Relaxed surfaces of ScTi5N4 (Pmmm)

Miller indices refer to the conventional cell with roughly a = 3.1 Å, b = 9.3 Å, c = 4.1 Å. A slab's termination, or an adsorbate's site, needn't be the most stable one. Unless it was free, the lattice is the bulk crystal's, which may come from another functional.

A (130) slab (20 N, 5 Sc and 25 Ti atoms), relaxed in r2SCAN:
50
Lattice="4.1247 0 0 0 13.1222 0 0 0 24.0159" pbc="T T F"
N 0 10.741 7.504
N 2.062 12.976 7.505
Sc 2.062 2.158 7.635
N 2.062 4.41 7.587
N 0 6.601 7.635
Ti 0 12.756 7.558
Ti 2.062 6.437 7.735
Ti 0 4.593 7.827
Ti 0 8.65 7.839
Ti 2.062 10.919 7.764
Ti 2.062 4.347 9.732
Ti 0 10.799 9.653
N 2.062 2.217 9.777
N 0 8.69 9.844
N 2.062 10.887 9.818
Sc 2.062 13.107 9.793
Ti 0 2.383 9.931
N 0 4.425 9.882
Ti 0 6.538 9.894
Ti 2.062 8.811 9.934
Ti 2.062 2.16 11.868
Ti 0 8.597 11.862
N 2.062 0.078 11.997
N 0 2.285 12.004
Ti 0 4.411 12.008
N 0 6.538 12.012
N 2.062 8.745 12.019
Sc 2.062 10.972 12.008
Ti 2.062 6.663 12.148
Ti 0 0.226 12.153
Ti 2.062 0.011 14.082
Ti 0 2.284 14.122
N 0 4.398 14.134
Ti 0 6.439 14.085
N 0 0.133 14.171
N 2.062 6.606 14.239
Sc 2.062 8.838 14.222
N 2.062 11.057 14.198
Ti 2.062 4.475 14.283
Ti 0 11.145 14.363
Ti 0 0.173 16.177
Ti 0 4.229 16.189
Ti 2.062 2.385 16.281
Ti 2.062 11.026 16.252
N 0 2.221 16.381
N 2.062 4.413 16.429
Sc 2.062 6.664 16.38
N 2.062 8.969 16.511
Ti 0 9.188 16.458
N 0 11.204 16.512

A (010) slab (16 N, 4 Sc and 20 Ti atoms), relaxed in r2SCAN:
40
Lattice="4.1247 0 0 0 6.1331 0 0 0 33.6144" pbc="T T F"
Sc 2.062 0 7.62
N 2.062 1.507 9.048
N 2.062 4.626 9.048
Ti 0 1.454 9.314
Ti 0 4.679 9.314
Ti 2.062 3.067 10.354
Ti 2.062 0 10.545
N 0 3.067 10.587
N 0 0 10.704
Ti 0 1.543 12.136
Ti 0 4.59 12.136
N 0 0 13.621
N 0 3.067 13.613
Ti 2.062 0 13.797
Ti 2.062 3.067 13.796
Ti 0 1.534 14.985
Ti 0 4.599 14.985
N 2.062 1.534 15.201
N 2.062 4.599 15.201
Sc 2.062 0 16.806
Sc 2.062 3.067 16.808
N 2.062 1.533 18.414
N 2.062 4.6 18.414
Ti 0 1.533 18.629
Ti 0 4.6 18.629
Ti 2.062 0 19.819
Ti 2.062 3.067 19.818
N 0 0 20.001
N 0 3.067 19.993
Ti 0 1.523 21.478
Ti 0 4.61 21.478
N 0 3.067 22.911
N 0 0 23.027
Ti 2.062 3.067 23.07
Ti 2.062 0 23.26
Ti 0 1.613 24.3
Ti 0 4.52 24.3
N 2.062 1.559 24.567
N 2.062 4.574 24.567
Sc 2.062 3.067 25.994

A (001) slab (12 N, 3 Sc and 15 Ti atoms), relaxed in r2SCAN with the first 10 atoms held:
30
Lattice="3.0666 0 0 0 9.3572 0 0 0 25.2117" pbc="T T F"
Sc 0 0 11.575
N 1.533 1.609 11.575
Ti 0 3.006 11.575
Ti 0 6.351 11.575
N 1.533 7.749 11.575
Ti 1.533 1.823 13.637
N 0 3.194 13.637
Ti 1.533 4.679 13.637
N 0 6.163 13.637
Ti 1.533 7.534 13.637
N 1.533 1.667 7.372
N 1.533 7.69 7.372
Ti 0 2.971 7.516
Ti 0 6.386 7.516
Sc 0 0 7.559
Ti 1.533 1.803 9.529
N 0 3.184 9.507
N 0 6.173 9.507
Ti 1.533 7.554 9.529
Ti 1.533 4.679 9.558
Sc 0 0 15.653
N 1.533 1.611 15.709
Ti 0 3.034 15.685
Ti 0 6.323 15.685
N 1.533 7.746 15.709
Ti 1.533 4.679 17.544
Ti 1.533 1.871 17.684
Ti 1.533 7.487 17.684
N 0 3.166 17.843
N 0 6.191 17.843

A (011) slab (12 N, 3 Sc and 15 Ti atoms), relaxed in r2SCAN:
30
Lattice="3.0666 0 0 0 10.226 0 0 0 24.8737" pbc="T T F"
Ti 0 1.922 7.558
Ti 1.533 6.813 7.588
N 1.533 0.679 7.959
N 0 5.576 7.977
Ti 1.533 4.273 8.648
Sc 0 9.406 8.585
N 0 2.891 9.28
N 1.533 7.896 9.258
Ti 1.533 1.646 9.87
Ti 0 6.605 9.887
Ti 0 3.585 11.243
Ti 1.533 8.551 11.246
N 1.533 2.315 11.822
N 0 7.305 11.821
Sc 0 0.832 12.437
Ti 1.533 5.945 12.437
N 0 4.584 13.053
N 1.533 9.575 13.052
Ti 1.533 3.339 13.628
Ti 0 8.305 13.631
Ti 1.533 0.017 15.003
Ti 0 5.285 14.987
N 1.533 3.994 15.616
N 0 8.998 15.593
Ti 1.533 7.616 16.226
Sc 0 2.484 16.289
N 1.533 0.985 16.915
N 0 6.313 16.897
Ti 1.533 5.076 17.285
Ti 0 9.967 17.315
